Crystal record: Pb2LaNbO6 (I4/m)

Pb2LaNbO6 was modelled from Ba2LaNbO6 (I4/m; itself a constructed crystal) by replacing Ba by Pb.

The geometry is from HSE06 (our DFT code, 420 eV cutoff) under symmetry constraints. Values from r2SCAN (our DFT code) and the machine-learned potential MACE-MPA-0 follow a separate relaxation.

Computing times, on virtual CPUs of a shared AMD EPYC server
Method | k-points | One run
HSE06 (our DFT code) | 6×6×6 | 57 s on 4 CPUs
HSE06 (VASP) | 3×3×3 | not given
r2SCAN (our DFT code) | 6×6×6 | 45 s on 1 CPU
r2SCAN+rVV10 (our DFT code) | 6×6×6 | 31 s on 1 CPU
TASK (VASP) | 6×6×6 | not given
MN12-SX (VASP) | 3×3×3 | not given
MACE-MPA-0 | n/a | under 1 s on 1 CPU
One run is the wall time to compute the 10-atom cell from scratch, at fixed geometry with those k-points, plus any analysis of its bands, orbitals and charges, which differs between methods. Semilocal runs correct the energies, forces and stresses of HSE06 (VASP) for a coarse k-mesh, and a single run's time leaves them out.

A machine-learned potential finds that this structure, once disturbed, distorts and gains at least 75 meV per atom. Spin-orbit coupling is left out of the properties listed below, though the crystal holds Pb.

The crystal is tetragonal (I4/m). Its primitive cell in POSCAR format:
Pb2LaNbO6
1.0
-2.9724 2.9724 4.3258
2.9724 -2.9724 4.3258
2.9724 2.9724 -4.3258
O Nb Pb La
6 1 2 1
Direct
0.2706 0.2706 0
0.7294 0.7294 0
0.3482 0.2016 0.5498
0.6518 0.7984 0.4502
0.2016 0.6518 0.8534
0.7984 0.3482 0.1466
0.5 0.5 0
0.75 0.25 0.5
0.25 0.75 0.5
0 0 0

La has 6 O at 2.34 to 2.39 Å; Nb has 6 O at 1.98 to 1.99 Å; Pb has 8 O at 2.63 to 2.98 Å.

At 0 K, PBEsol in our DFT code finds it unstable, with imaginary vibration at the zone centre (down to 135i cm⁻¹).

Band gap (eV): HSE06 gives 2.57, r2SCAN gives 1.97
Formation energy (eV/atom): HSE06 gives −2.203, r2SCAN gives −2.390, MACE-MPA-0 gives −2.329
Volume per atom (Å³): HSE06 gives 15.29, r2SCAN gives 15.38, MACE-MPA-0 gives 15.74
Harmonic-mean electron mass (m_e): r2SCAN gives 0.352
Harmonic-mean hole mass (m_e): r2SCAN gives 0.67
Highest TO phonon at Γ (cm⁻¹): MACE-MPA-0 gives 729

In HSE06 the gap is indirect.